Relaxed point defects in Ga9As8N (P1)

Each is one defect in a periodic cell, named by the atoms that it adds and removes. Nearby atoms may have rearranged, and its site needn't be the most stable one. Unless it was free, the lattice is the bulk crystal's, which may come from another functional.

N in place of one Ga atom (As48Ga53N7, charge +1, atomic moments summing to 0.6 μB), loosely relaxed in r2SCAN:
108
Lattice="-5.2371 -8.9148 0.0012 -12.2388 8.9132 0.0002 0.8324 3.7727 -14.6659" pbc="T T T"
Ga -4.408 -5.117 -14.659
As -5.278 -2.777 -14.432
As -8.787 6.109 -14.411
Ga -8.947 -0.147 -14.024
Ga -12.447 8.786 -14.009
As -9.666 2.22 -13.907
As -0.931 2.24 -13.905
N -14.006 7.53 -13.374
N -5.287 7.521 -13.372
Ga -13.32 5.615 -13.275
Ga -4.599 5.608 -13.305
As -14.966 3.83 -12.856
Ga -14.108 1.547 -12.814
Ga -5.358 1.56 -12.755
As -6.242 3.831 -12.844
As -7.139 -0.076 -12.308
As -10.62 8.808 -12.325
Ga -6.145 -2.3 -12.206
Ga -9.632 6.581 -12.19
Ga -10.566 2.879 -11.725
Ga -1.826 2.887 -11.725
As -11.485 5.139 -11.654
As -2.757 5.145 -11.722
Ga -11.233 -0.976 -11.488
Ga -2.491 -0.961 -11.511
As -12.273 1.235 -11.242
As -3.52 1.246 -11.199
As -4.309 -2.416 -10.656
Ga -15.816 4.208 -10.61
Ga -7.065 4.194 -10.575
As -7.83 6.476 -10.599
Ga -7.944 0.45 -10.052
Ga -11.43 9.328 -10.084
As -8.873 2.717 -9.975
As -0.089 2.668 -10.021
As -13.196 7.789 -9.55
Ga -8.756 -3.347 -9.469
As -9.691 -1.117 -9.531
Ga -12.269 5.577 -9.389
Ga -13.102 1.745 -8.991
As -14.02 3.983 -8.952
Ga -4.304 1.722 -8.927
As -5.248 3.97 -8.924
Ga -5.214 -1.961 -8.43
As -6.156 0.263 -8.397
Ga -8.752 6.947 -8.352
As -9.665 9.173 -8.41
Ga -6.08 -5.773 -7.758
As -6.973 -3.528 -7.838
Ga -9.675 3.198 -7.704
As -10.595 5.47 -7.572
Ga -10.508 -0.619 -7.25
Ga -1.728 -0.729 -7.243
As -2.591 1.543 -7.184
As -11.43 1.603 -7.24
As -3.538 -2.227 -6.691
Ga -14.768 4.485 -6.683
Ga -6.077 4.476 -6.671
As -7.006 6.715 -6.699
Ga -6.996 0.726 -6.162
As -4.323 -5.978 -6.061
Ga -15.688 0.643 -6.149
As -7.881 2.991 -6.09
Ga -7.836 -3.017 -5.629
N -11.363 5.919 -5.56
As -8.765 -0.781 -5.528
As -12.141 7.863 -5.517
Ga -12.171 2.149 -4.995
Ga -3.476 2.052 -4.973
As -4.318 4.327 -4.963
As -12.885 4.536 -5.002
Ga -13.13 -1.658 -4.513
Ga -4.355 -1.704 -4.456
As -5.309 0.512 -4.437
As -14.012 0.592 -4.411
As -9.937 5.826 -4.008
Ga -5.223 -5.363 -3.864
Ga -8.799 3.596 -3.913
As -6.229 -3.156 -3.836
As -1.683 1.921 -3.33
As -10.463 1.966 -3.291
Ga -0.654 -0.365 -3.156
Ga -9.44 -0.326 -3.173
As -11.326 -1.88 -2.826
As -2.558 -1.851 -2.792
Ga -10.284 -4.124 -2.645
Ga -13.741 4.847 -2.634
Ga -6.477 0.798 -2.274
As -15.631 3.252 -2.274
As -6.978 3.263 -2.28
Ga -15.166 0.799 -2.219
N -7.971 -0.566 -1.792
N -11.445 8.363 -1.767
Ga -7.407 -2.619 -1.685
Ga -10.949 6.317 -1.705
Ga -8.009 -6.014 -1.299
Ga -11.509 2.926 -1.27
N -8.849 -4.15 -1.232
N -12.34 4.79 -1.21
As -4.518 1.142 -0.782
Ga -12.342 -1.166 -0.74
Ga -3.63 -1.144 -0.723
As -13.208 1.128 -0.736
As -8.853 6.084 -0.325
As -5.347 -2.815 -0.246
Ga -4.16 -5.031 -0.031
Ga -8.739 -0.003 -0.008
Ga -7.685 3.855 -0.021

N in place of one Ga atom (As48Ga53N7, charge -1, atomic moments summing to 0.6 μB), loosely relaxed in r2SCAN:
108
Lattice="-5.2371 -8.9148 0.0012 -12.2388 8.9132 0.0002 0.8324 3.7727 -14.6659" pbc="T T T"
Ga -6.906 7.592 -14.662
Ga -4.456 -5.107 -14.619
Ga -7.842 3.681 -14.588
Ga -3.385 -1.317 -14.531
As -5.363 -2.795 -14.399
As -8.725 5.95 -14.307
Ga -8.97 -0.172 -13.982
As -0.776 2.06 -13.881
As -9.657 2.19 -13.86
Ga -4.609 5.584 -13.279
N -5.304 7.498 -13.347
Ga -13.455 5.593 -13.193
N -14.366 7.269 -13.133
As -15.003 3.75 -12.817
As -6.194 3.758 -12.784
Ga -14.201 1.455 -12.711
Ga -5.32 1.494 -12.7
As -10.809 8.849 -12.433
As -7.136 -0.12 -12.296
Ga -6.17 -2.355 -12.159
Ga -9.735 6.649 -12.203
Ga -1.771 2.838 -11.803
Ga -10.594 2.876 -11.704
As -11.533 5.129 -11.699
As -2.783 5.095 -11.693
Ga -11.252 -0.973 -11.483
Ga -2.608 -1.06 -11.386
As -12.289 1.237 -11.203
As -3.495 1.225 -11.152
As -7.862 6.513 -10.652
Ga -15.855 4.171 -10.583
Ga -7.109 4.213 -10.581
As -4.413 -2.471 -10.526
Ga -7.939 0.417 -10.066
Ga -11.431 9.309 -10.146
As -0.131 2.643 -9.983
As -8.86 2.671 -9.993
Ga -8.79 -3.357 -9.457
As -9.706 -1.118 -9.531
Ga -12.283 5.579 -9.455
As -13.212 7.797 -9.507
Ga -13.118 1.75 -8.957
Ga -4.372 1.771 -8.946
As -14.033 3.995 -8.942
As -5.32 4.008 -8.901
As -6.189 0.28 -8.371
Ga -8.717 6.993 -8.412
As -9.701 9.192 -8.4
Ga -5.273 -1.96 -8.337
As -7.038 -3.514 -7.793
As -10.492 5.437 -7.833
Ga -6.147 -5.757 -7.748
Ga -9.65 3.18 -7.749
Ga -10.5 -0.595 -7.249
Ga -1.785 -0.602 -7.245
As -11.427 1.627 -7.215
As -2.702 1.626 -7.191
As -3.536 -2.169 -6.655
Ga -14.839 4.507 -6.7
As -7.006 6.759 -6.702
Ga -6.123 4.508 -6.638
Ga -15.733 0.776 -6.158
As -4.389 -5.884 -6.058
Ga -7.019 0.783 -6.141
As -7.932 3.033 -6.035
Ga -7.862 -3.001 -5.589
Ga -11.334 5.977 -5.629
As -8.758 -0.761 -5.514
As -12.277 8.203 -5.511
Ga -12.233 2.097 -4.962
Ga -3.516 2.111 -4.952
As -13.058 4.38 -5.02
As -4.364 4.372 -4.924
Ga -13.025 -1.629 -4.472
Ga -4.369 -1.629 -4.434
As -14.043 0.569 -4.419
As -5.339 0.569 -4.41
As -9.661 5.867 -3.892
Ga -5.215 -5.302 -3.819
As -6.23 -3.104 -3.809
Ga -8.755 3.607 -3.78
As -10.434 1.91 -3.314
As -1.744 2.044 -3.289
Ga -0.688 -0.179 -3.158
Ga -9.391 -0.34 -3.136
As -11.286 -1.844 -2.755
As -2.563 -1.727 -2.791
Ga -13.863 4.945 -2.786
Ga -10.3 -4.107 -2.595
Ga -15.158 0.964 -2.251
Ga -6.439 0.757 -2.201
As -6.933 3.216 -2.203
As -15.658 3.365 -2.156
Ga -10.716 6.73 -1.826
N -11.433 8.602 -1.812
N -7.939 -0.594 -1.743
N -12.129 5.212 -1.69
Ga -7.392 -2.638 -1.635
Ga -8.063 -6.02 -1.245
N -8.869 -4.152 -1.184
Ga -11.44 2.396 -1.168
N -11.508 4.349 -1.027
Ga -12.383 -1.266 -0.65
As -4.492 1.065 -0.721
Ga -3.533 -1.227 -0.608
As -13.32 0.981 -0.636
As -5.34 -2.851 -0.205
As -8.9 6.06 -0.216

N in place of one Ga atom (As48Ga53N7, charge -3, atomic moments summing to 0.6 μB), loosely relaxed in r2SCAN:
108
Lattice="-5.2371 -8.9148 0.0012 -12.2388 8.9132 0.0002 0.8324 3.7727 -14.6659" pbc="T T T"
Ga -6.922 7.607 -14.654
Ga -7.85 3.702 -14.592
Ga 0.723 3.783 -14.622
Ga -3.378 -1.308 -14.548
As -5.355 -2.782 -14.407
As -8.724 5.957 -14.303
Ga -8.975 -0.158 -13.977
As -0.815 2.014 -13.908
As -9.665 2.2 -13.866
Ga -4.613 5.598 -13.274
N -5.307 7.509 -13.344
Ga -13.453 5.584 -13.215
N -14.364 7.262 -13.147
As -15.014 3.732 -12.837
As -6.194 3.761 -12.786
Ga -5.305 1.506 -12.713
Ga -8.994 10.337 -12.719
As -10.828 8.798 -12.47
As -7.127 -0.108 -12.299
Ga -6.175 -2.347 -12.173
Ga -9.709 6.685 -12.178
Ga -1.769 2.849 -11.848
Ga -10.601 2.879 -11.704
As -11.516 5.135 -11.713
As -2.788 5.103 -11.692
Ga -11.26 -0.969 -11.475
Ga -2.6 -1.064 -11.403
As -12.299 1.236 -11.215
As -3.483 1.227 -11.161
Ga -15.864 4.159 -10.606
Ga -7.093 4.205 -10.571
As -7.84 6.484 -10.632
As -4.411 -2.474 -10.539
Ga -11.381 9.282 -10.181
Ga -7.937 0.417 -10.069
As -0.128 2.613 -10.012
As -8.857 2.667 -9.995
Ga -8.788 -3.355 -9.457
As -9.703 -1.118 -9.525
Ga -12.287 5.571 -9.473
As -13.199 7.798 -9.516
Ga -13.117 1.742 -8.963
Ga -4.353 1.756 -8.951
As -14.041 3.988 -8.951
As -5.302 3.991 -8.896
As -6.18 0.271 -8.376
Ga -8.717 6.987 -8.409
As -9.698 9.186 -8.387
Ga -5.267 -1.972 -8.346
Ga -6.128 -5.779 -7.772
As -7.028 -3.533 -7.798
Ga -9.649 3.179 -7.753
As -10.501 5.432 -7.836
Ga -1.771 -0.62 -7.25
Ga -10.502 -0.592 -7.247
As -11.43 1.63 -7.212
As -2.689 1.611 -7.19
As -3.53 -2.183 -6.663
Ga -14.826 4.487 -6.695
As -7.003 6.754 -6.7
Ga -6.118 4.502 -6.64
As -4.389 -5.9 -6.058
Ga -15.721 0.757 -6.143
Ga -7.017 0.776 -6.147
As -7.927 3.025 -6.041
Ga -7.848 -3.015 -5.593
Ga -11.332 5.948 -5.615
As -8.752 -0.778 -5.52
As -12.272 8.185 -5.505
Ga -12.238 2.095 -4.954
Ga -3.509 2.108 -4.952
As -13.073 4.377 -4.987
As -4.361 4.368 -4.924
Ga -13.034 -1.645 -4.467
Ga -4.361 -1.633 -4.441
As -14.046 0.559 -4.394
As -5.338 0.566 -4.414
As -9.664 5.857 -3.875
Ga -5.194 -5.302 -3.808
As -6.224 -3.105 -3.806
Ga -8.769 3.603 -3.789
As -10.428 1.893 -3.325
As -1.74 2.053 -3.289
Ga -0.699 -0.182 -3.154
Ga -9.392 -0.344 -3.145
As -11.288 -1.846 -2.75
As -2.583 -1.711 -2.791
Ga -13.798 4.995 -2.701
Ga -10.304 -4.104 -2.59
Ga -6.45 0.779 -2.205
Ga -15.168 0.952 -2.211
As -6.951 3.231 -2.208
As -15.629 3.374 -2.163
Ga -10.809 6.679 -1.814
N -11.456 8.603 -1.805
N -7.939 -0.587 -1.747
Ga -7.382 -2.625 -1.623
N -12.208 5.288 -1.578
Ga -8.059 -6.003 -1.239
N -8.869 -4.138 -1.182
Ga -11.409 2.51 -1.187
N -11.538 4.374 -0.92
As -13.282 1.01 -0.658
As -4.51 1.106 -0.731
Ga -12.409 -1.258 -0.646
Ga -3.517 -1.156 -0.598
As -5.315 -2.819 -0.219
As -8.922 6.058 -0.233

As in place of one Ga atom (As49Ga53N6, charge +2), loosely relaxed in r2SCAN:
108
Lattice="-5.2371 -8.9148 0.0012 -12.2388 8.9132 0.0002 0.8324 3.7727 -14.6659" pbc="T T T"
Ga -7.901 3.765 -14.662
Ga -4.411 -5.118 -14.636
As -5.282 -2.787 -14.415
As -8.787 6.106 -14.41
Ga -8.943 -0.15 -14.02
Ga -12.452 8.781 -13.985
As -9.659 2.216 -13.896
As -0.925 2.232 -13.891
N -14.011 7.528 -13.364
N -5.274 7.519 -13.366
Ga -13.33 5.617 -13.289
Ga -4.59 5.605 -13.298
Ga -14.099 1.557 -12.788
Ga -5.356 1.558 -12.756
As -14.966 3.833 -12.846
As -6.233 3.829 -12.845
As -7.127 -0.086 -12.32
As -10.614 8.813 -12.32
Ga -6.146 -2.306 -12.198
Ga -9.634 6.591 -12.195
Ga -10.564 2.874 -11.724
Ga -1.834 2.887 -11.721
As -11.486 5.135 -11.699
As -2.756 5.144 -11.713
Ga -11.215 -0.971 -11.494
Ga -2.506 -0.957 -11.51
As -12.265 1.235 -11.229
As -3.528 1.25 -11.195
As -4.311 -2.415 -10.649
Ga -15.83 4.211 -10.608
Ga -7.056 4.2 -10.583
As -7.809 6.484 -10.634
Ga -7.929 0.418 -10.074
Ga -11.432 9.339 -10.09
As -8.837 2.684 -10.009
As -0.099 2.671 -10.018
As -13.203 7.806 -9.558
Ga -8.757 -3.343 -9.468
As -9.691 -1.119 -9.533
Ga -12.327 5.579 -9.484
Ga -13.096 1.745 -8.988
As -14.03 3.977 -8.952
Ga -4.346 1.747 -8.946
As -5.262 3.989 -8.927
Ga -5.218 -1.951 -8.428
As -6.164 0.266 -8.399
Ga -8.666 6.995 -8.404
As -9.67 9.179 -8.409
As -10.475 5.386 -7.874
Ga -6.121 -5.759 -7.772
As -6.98 -3.509 -7.836
Ga -9.61 3.096 -7.741
Ga -1.814 -0.646 -7.305
Ga -10.496 -0.628 -7.248
As -11.426 1.592 -7.236
As -2.657 1.6 -7.201
As -3.541 -2.2 -6.684
Ga -14.853 4.491 -6.723
Ga -6.065 4.475 -6.67
As -7.001 6.711 -6.682
Ga -15.681 0.736 -6.166
Ga -6.983 0.718 -6.157
As -4.377 -5.937 -6.069
As -7.862 2.988 -6.077
Ga -7.837 -3.013 -5.625
As -11.335 5.907 -5.619
As -8.759 -0.774 -5.522
As -12.279 8.159 -5.524
Ga -12.178 2.044 -4.978
Ga -3.495 2.059 -4.961
As -4.321 4.335 -4.953
As -13.093 4.337 -4.942
Ga -13.04 -1.654 -4.467
Ga -4.359 -1.697 -4.446
As -14.041 0.541 -4.405
As -5.31 0.515 -4.418
Ga -8.722 3.52 -3.863
Ga -5.237 -5.353 -3.848
As -6.231 -3.148 -3.832
As -9.723 5.786 -3.786
As -1.709 1.948 -3.308
As -10.456 1.958 -3.284
Ga -9.407 -0.325 -3.158
Ga -0.697 -0.314 -3.089
As -11.276 -1.872 -2.787
As -2.555 -1.859 -2.787
Ga -10.268 -4.129 -2.63
Ga -13.79 4.828 -2.562
Ga -15.175 0.792 -2.204
Ga -6.446 0.776 -2.234
As -15.667 3.236 -2.24
As -6.932 3.233 -2.233
N -7.953 -0.57 -1.774
N -11.452 8.362 -1.75
Ga -7.401 -2.62 -1.676
Ga -10.954 6.326 -1.61
Ga -8.008 -6.006 -1.274
Ga -11.507 2.924 -1.264
N -8.841 -4.149 -1.218
N -12.347 4.782 -1.188
As -4.49 1.126 -0.761
Ga -12.333 -1.157 -0.723
Ga -3.618 -1.161 -0.707
As -13.214 1.128 -0.744
As -8.835 6.088 -0.286
As -5.345 -2.821 -0.243
Ga -4.179 -5.035 0
Ga -7.681 3.848 0

Ga in place of one N atom (As48Ga55N5, charge +2), loosely relaxed in r2SCAN:
108
Lattice="-5.2371 -8.9148 0.0012 -12.2388 8.9132 0.0002 0.8324 3.7727 -14.6659" pbc="T T T"
As -5.407 -2.851 -14.448
As -8.773 6.118 -14.417
Ga -12.124 8.862 -14.247
Ga -8.951 -0.157 -14.026
As -9.64 2.214 -13.904
As -0.883 2.24 -13.904
N -5.266 7.516 -13.363
Ga -13.983 7.562 -13.417
Ga -13.067 5.156 -13.251
Ga -4.607 5.586 -13.302
As -14.978 3.768 -12.815
As -6.26 3.831 -12.832
Ga -14.015 1.505 -12.736
Ga -5.389 1.554 -12.732
As -7.136 -0.116 -12.323
As -10.568 8.839 -12.3
Ga -6.184 -2.348 -12.192
Ga -9.604 6.603 -12.208
Ga -10.461 2.8 -11.694
Ga -1.812 2.836 -11.715
As -2.783 5.094 -11.709
As -11.36 5.071 -11.599
Ga -11.2 -0.979 -11.497
Ga -2.72 -1.008 -11.161
As -12.21 1.244 -11.162
As -3.581 1.276 -11.139
Ga -15.803 4.178 -10.553
Ga -7.068 4.222 -10.579
As -7.792 6.514 -10.634
As -4.46 -2.502 -10.52
Ga -7.903 0.393 -10.07
Ga -11.456 9.325 -10.08
As -8.78 2.657 -9.97
As -0.108 2.661 -9.986
Ga -8.767 -3.349 -9.465
As -9.681 -1.115 -9.539
Ga -12.273 5.557 -9.419
As -13.199 7.784 -9.447
Ga -13.099 1.74 -8.941
Ga -4.393 1.786 -8.897
As -14.017 3.984 -8.904
As -5.292 4.026 -8.911
As -6.172 0.26 -8.374
Ga -8.702 6.975 -8.413
As -9.683 9.177 -8.4
Ga -5.278 -1.975 -8.305
As -7.041 -3.521 -7.785
Ga -9.633 3.157 -7.753
As -10.468 5.418 -7.825
Ga -6.152 -5.76 -7.738
Ga -10.498 -0.618 -7.26
Ga -1.78 -0.62 -7.179
As -11.408 1.606 -7.222
As -2.687 1.604 -7.192
As -3.531 -2.193 -6.652
Ga -6.098 4.51 -6.658
As -7.008 6.746 -6.699
Ga -14.829 4.497 -6.647
Ga -15.732 0.748 -6.153
As -4.384 -5.91 -6.075
Ga -7.013 0.746 -6.15
As -7.878 3.008 -6.081
Ga -7.886 -3.004 -5.592
Ga -11.329 5.924 -5.623
As -8.774 -0.761 -5.516
As -12.252 8.155 -5.497
Ga -12.223 2.092 -4.987
Ga -3.518 2.074 -4.953
As -13.059 4.359 -4.971
As -4.354 4.338 -4.942
Ga -13.064 -1.653 -4.482
Ga -4.36 -1.688 -4.425
As -5.327 0.519 -4.417
As -14.036 0.557 -4.43
Ga -5.268 -5.347 -3.861
Ga -8.72 3.572 -3.867
As -9.666 5.798 -3.89
As -6.248 -3.133 -3.82
As -10.444 1.969 -3.343
As -1.729 1.957 -3.297
Ga -9.442 -0.295 -3.169
Ga -0.665 -0.3 -3.149
As -11.27 -1.877 -2.838
As -2.529 -1.852 -2.792
Ga -13.725 4.837 -2.655
Ga -10.311 -4.133 -2.64
Ga -15.16 0.808 -2.238
Ga -6.479 0.771 -2.248
As -6.945 3.224 -2.229
As -15.647 3.258 -2.242
N -7.992 -0.543 -1.791
Ga -10.782 6.357 -1.781
N -11.412 8.378 -1.795
Ga -7.487 -2.584 -1.707
N -12.159 4.845 -1.388
Ga -8.109 -6.02 -1.324
Ga -11.421 2.947 -1.34
N -8.876 -4.144 -1.225
Ga -12.301 -1.221 -0.766
As -13.138 1.089 -0.823
As -4.529 1.106 -0.774
Ga -3.583 -1.158 -0.729
As -5.448 -2.7 -0.281
As -8.817 6.096 -0.252
Ga -4.604 -4.946 -0.247
Ga -17.435 0.01 -0.027
Ga -8.739 0.006 -0.002
Ga -7.671 3.862 -0.004

Ga in place of one N atom (As48Ga55N5, charge -2), loosely relaxed in r2SCAN:
108
Lattice="-5.2371 -8.9148 0.0012 -12.2388 8.9132 0.0002 0.8324 3.7727 -14.6659" pbc="T T T"
Ga -6.817 7.612 -14.653
Ga -3.361 -1.299 -14.644
Ga -7.785 3.72 -14.605
As -5.309 -2.803 -14.393
As -8.654 5.995 -14.36
Ga -8.922 -0.148 -13.999
As -9.584 2.222 -13.871
As -0.927 2.24 -13.822
Ga -12.618 8.695 -13.826
Ga -13.337 5.583 -13.295
Ga -4.562 5.598 -13.277
N -5.233 7.511 -13.346
N -14.142 7.449 -13.224
As -14.967 3.791 -12.867
Ga -14.095 1.499 -12.796
As -6.144 3.778 -12.787
Ga -5.29 1.516 -12.722
As -7.099 -0.093 -12.302
Ga -6.149 -2.321 -12.175
Ga -9.632 6.6 -12.212
As -10.64 8.817 -12.235
Ga -10.552 2.876 -11.719
Ga -1.829 2.913 -11.702
As -11.486 5.135 -11.708
As -2.765 5.155 -11.656
Ga -11.209 -0.966 -11.49
Ga -2.544 -1.022 -11.387
As -12.261 1.239 -11.202
As -3.49 1.227 -11.152
As -4.355 -2.451 -10.582
Ga -15.824 4.18 -10.632
Ga -7.057 4.214 -10.578
As -7.801 6.499 -10.635
Ga -7.921 0.429 -10.074
As -0.09 2.648 -9.998
As -8.827 2.684 -9.999
Ga -11.381 9.314 -10.012
As -9.686 -1.102 -9.524
Ga -12.254 5.568 -9.462
As -13.183 7.788 -9.49
Ga -8.771 -3.328 -9.424
Ga -13.08 1.754 -8.953
As -14.024 3.987 -9.001
Ga -4.35 1.759 -8.936
As -5.276 4 -8.902
Ga -5.231 -1.954 -8.368
As -6.17 0.274 -8.39
Ga -8.689 6.97 -8.402
As -9.639 9.188 -8.337
Ga -6.113 -5.783 -7.757
As -6.982 -3.532 -7.813
Ga -9.633 3.182 -7.758
As -10.479 5.434 -7.824
Ga -10.501 -0.596 -7.254
Ga -1.763 -0.626 -7.216
As -11.404 1.627 -7.21
As -2.678 1.604 -7.195
Ga -14.828 4.477 -6.759
As -3.523 -2.19 -6.675
As -6.986 6.744 -6.696
Ga -6.093 4.499 -6.649
Ga -7.046 0.765 -6.169
As -4.375 -5.913 -6.071
Ga -15.7 0.749 -6.105
As -7.902 3.028 -6.067
Ga -7.836 -3.022 -5.618
Ga -11.312 5.918 -5.582
As -8.756 -0.802 -5.546
As -12.244 8.158 -5.497
As -13.098 4.35 -5.086
Ga -3.548 2.075 -4.97
Ga -12.203 2.096 -4.947
As -4.341 4.357 -4.943
Ga -13.03 -1.678 -4.464
Ga -4.381 -1.631 -4.458
As -14.002 0.544 -4.397
As -5.375 0.551 -4.449
Ga -5.304 -5.371 -3.857
As -6.229 -3.132 -3.832
Ga -8.74 3.586 -3.815
As -9.652 5.834 -3.827
As -10.36 1.855 -3.35
As -1.786 1.962 -3.32
Ga -9.352 -0.367 -3.165
Ga -0.674 -0.269 -3.145
Ga -13.959 4.821 -2.852
As -11.25 -1.863 -2.772
As -2.596 -1.788 -2.849
Ga -10.272 -4.115 -2.609
As -15.755 3.272 -2.268
Ga -6.422 0.783 -2.222
Ga -15.134 0.912 -2.231
As -6.913 3.226 -2.225
N -7.899 -0.593 -1.757
N -11.408 8.552 -1.801
Ga -7.367 -2.635 -1.664
Ga -10.797 6.572 -1.699
Ga -8.016 -6.014 -1.272
Ga -11.314 2.66 -1.281
N -8.83 -4.152 -1.2
Ga -12.29 4.788 -1.223
Ga -12.296 -1.196 -0.658
Ga -3.563 -1.188 -0.708
As -13.181 1.062 -0.736
As -4.474 1.102 -0.738
As -8.739 6.071 -0.252
As -5.316 -2.836 -0.226
Ga -5.238 -8.899 -0.002

Ga in place of one N atom (As48Ga55N5, charge +1, atomic moments summing to 0.6 μB), loosely relaxed in r2SCAN:
108
Lattice="-5.2371 -8.9148 0.0012 -12.2388 8.9132 0.0002 0.8324 3.7727 -14.6659" pbc="T T T"
As -5.399 -2.819 -14.45
As -8.775 6.118 -14.417
Ga -12.142 8.856 -14.242
Ga -8.948 -0.153 -14.027
As -9.648 2.216 -13.903
As -0.881 2.246 -13.908
N -5.267 7.516 -13.365
Ga -14.025 7.587 -13.403
Ga -4.603 5.588 -13.303
Ga -13.073 5.216 -13.215
As -14.979 3.786 -12.815
As -6.253 3.825 -12.832
Ga -14.025 1.524 -12.732
Ga -5.375 1.544 -12.742
As -7.131 -0.118 -12.322
As -10.57 8.839 -12.305
Ga -6.17 -2.346 -12.196
Ga -9.603 6.607 -12.204
Ga -10.456 2.799 -11.682
Ga -1.819 2.837 -11.724
As -2.777 5.098 -11.712
As -11.347 5.062 -11.592
Ga -11.2 -0.978 -11.495
As -12.214 1.243 -11.167
Ga -2.681 -1.032 -11.137
As -3.568 1.261 -11.147
Ga -15.814 4.181 -10.556
Ga -7.064 4.215 -10.578
As -7.788 6.506 -10.635
As -4.456 -2.495 -10.508
Ga -7.891 0.386 -10.065
Ga -11.458 9.318 -10.081
As -8.772 2.644 -9.967
As -0.113 2.653 -10.003
Ga -8.765 -3.351 -9.466
As -9.676 -1.118 -9.541
Ga -12.262 5.555 -9.412
As -13.19 7.778 -9.414
Ga -13.097 1.741 -8.941
Ga -4.383 1.775 -8.911
As -14.016 3.984 -8.916
As -5.286 4.016 -8.914
As -6.161 0.251 -8.37
Ga -8.696 6.971 -8.414
As -9.679 9.172 -8.403
Ga -5.277 -1.985 -8.295
Ga -6.156 -5.771 -7.761
As -7.042 -3.53 -7.786
As -10.46 5.411 -7.821
Ga -9.625 3.152 -7.749
Ga -10.498 -0.617 -7.263
Ga -1.776 -0.626 -7.16
As -11.407 1.606 -7.222
As -2.688 1.595 -7.195
Ga -14.832 4.493 -6.661
Ga -6.095 4.503 -6.659
As -7.004 6.741 -6.698
As -3.532 -2.197 -6.639
Ga -15.73 0.742 -6.155
As -4.388 -5.92 -6.112
Ga -7.007 0.738 -6.148
As -7.873 2.999 -6.077
Ga -7.888 -3.009 -5.595
Ga -11.328 5.919 -5.621
As -8.777 -0.764 -5.521
As -12.247 8.152 -5.485
Ga -12.23 2.095 -4.989
Ga -3.514 2.067 -4.955
As -13.064 4.361 -4.976
As -4.356 4.333 -4.94
Ga -13.065 -1.654 -4.482
Ga -4.366 -1.699 -4.413
As -5.325 0.514 -4.417
As -14.038 0.556 -4.425
Ga -5.263 -5.357 -3.905
Ga -8.723 3.57 -3.863
As -9.669 5.797 -3.884
As -6.255 -3.146 -3.83
As -10.452 1.97 -3.341
As -1.729 1.959 -3.303
Ga -9.447 -0.293 -3.172
Ga -0.667 -0.296 -3.142
As -11.277 -1.872 -2.83
As -2.53 -1.853 -2.789
Ga -13.74 4.827 -2.657
Ga -10.312 -4.131 -2.638
As -15.679 3.262 -2.295
Ga -15.169 0.826 -2.234
Ga -6.475 0.771 -2.245
As -6.947 3.225 -2.23
N -7.998 -0.538 -1.798
Ga -10.794 6.361 -1.774
N -11.417 8.385 -1.786
Ga -7.484 -2.578 -1.712
N -12.171 4.845 -1.388
Ga -8.096 -6.014 -1.319
Ga -11.434 2.946 -1.335
N -8.878 -4.14 -1.227
Ga -12.315 -1.201 -0.756
As -13.159 1.106 -0.803
As -4.525 1.11 -0.777
Ga -3.586 -1.156 -0.728
As -5.459 -2.695 -0.3
Ga -4.548 -4.925 -0.249
As -8.824 6.1 -0.248
Ga -17.446 0.036 -0.022
Ga -8.738 0.004 -0.003
Ga -7.673 3.865 -0.004
